Relaxed surfaces of Sc3Hf4N8 (R-3m)

Miller indices refer to the conventional cell with roughly a = 6.4 Å, c = 15.6 Å. A slab's termination, or an adsorbate's site, needn't be the most stable one. Unless it was free, the lattice is the bulk crystal's, which may come from another functional.

A (01-12) slab (8 Hf, 16 N and 6 Sc atoms), relaxed in r2SCAN with the first 15 atoms held:
30
Lattice="6.3646 0 0 0 6.3693 0 0 0 21.8752" pbc="T T F"
N 3.182 3.129 6.134
N 0 0.06 6.339
N 3.182 0.039 6.418
N 0 3.157 6.41
Hf 1.621 1.646 6.478
Hf 4.744 1.646 6.478
Sc 1.625 4.74 6.451
Sc 4.739 4.74 6.451
Hf 0 0.005 8.593
Hf 3.182 0.005 8.593
N 1.547 1.511 8.563
N 4.817 1.511 8.563
Sc 0 3.189 8.593
N 1.547 4.868 8.623
N 4.817 4.868 8.623
N 0 6.357 10.705
N 3.182 0.006 10.872
Sc 1.596 1.608 10.889
Sc 4.769 1.608 10.889
N 0 3.216 10.924
Hf 1.587 4.813 10.914
Hf 4.778 4.813 10.914
N 3.182 3.247 10.977
N 1.659 1.73 13.037
N 4.705 1.73 13.037
N 1.646 4.686 13.006
N 4.719 4.686 13.006
Sc 3.182 0.072 13.105
Hf 0 3.137 13.062
Hf 3.182 3.212 13.065

A (01-12) slab (8 Hf, 16 N and 6 Sc atoms), relaxed in r2SCAN with the first 15 atoms held:
30
Lattice="6.3646 0 0 0 6.3693 0 0 0 21.8752" pbc="T T F"
Sc 3.182 0.048 6.32
N 1.657 1.72 6.387
N 4.707 1.72 6.387
Hf 0 3.14 6.358
Hf 3.182 3.197 6.353
N 1.646 4.668 6.416
N 4.719 4.668 6.416
N 3.182 3.234 8.439
Sc 1.591 1.599 8.531
Sc 4.773 1.599 8.531
N 0 3.211 8.517
Hf 1.591 4.784 8.531
Hf 4.773 4.784 8.531
N 3.182 6.357 8.545
N 0 6.334 8.623
Sc 0 3.203 10.787
N 1.546 4.864 10.823
N 4.818 4.864 10.823
Hf 3.182 6.342 10.795
Hf 0 6.361 10.773
N 1.548 1.519 10.88
N 4.817 1.519 10.88
Hf 1.616 1.637 12.934
Hf 4.748 1.637 12.934
N 3.182 0.028 12.979
N 0 3.154 12.993
Sc 1.621 4.737 12.971
Sc 4.744 4.737 12.971
N 0 0.051 13.074
N 3.182 3.123 13.293

A (01-12) slab with H added as an adsorbate (1 H, 8 Hf, 16 N and 6 Sc atoms), relaxed in r2SCAN with the first 15 atoms held:
31
Lattice="6.3646 0 0 0 6.3693 0 0 0 21.8752" pbc="T T F"
N 3.182 3.129 6.134
N 0 0.06 6.339
N 3.182 0.039 6.418
N 0 3.157 6.41
Hf 1.621 1.646 6.478
Hf 4.744 1.646 6.478
Sc 1.625 4.74 6.451
Sc 4.739 4.74 6.451
Hf 0 0.005 8.593
Hf 3.182 0.005 8.593
N 1.547 1.511 8.563
N 4.817 1.511 8.563
Sc 0 3.189 8.593
N 1.547 4.868 8.623
N 4.817 4.868 8.623
N 6.363 6.36 10.729
Sc 4.768 1.602 10.806
Hf 1.604 4.797 10.817
N 3.172 -0.001 10.88
Sc 1.585 1.601 10.861
N 0.009 3.224 10.918
Hf 4.783 4.818 10.889
N 3.206 3.215 10.994
Hf 0.076 3.27 13.036
N 1.677 4.667 13.043
N 4.724 4.672 13.029
Sc 3.016 0 13.078
N 1.637 1.737 13.064
Hf 3.207 3.18 13.055
N 4.733 1.667 13.179
H 5.366 0.893 13.407
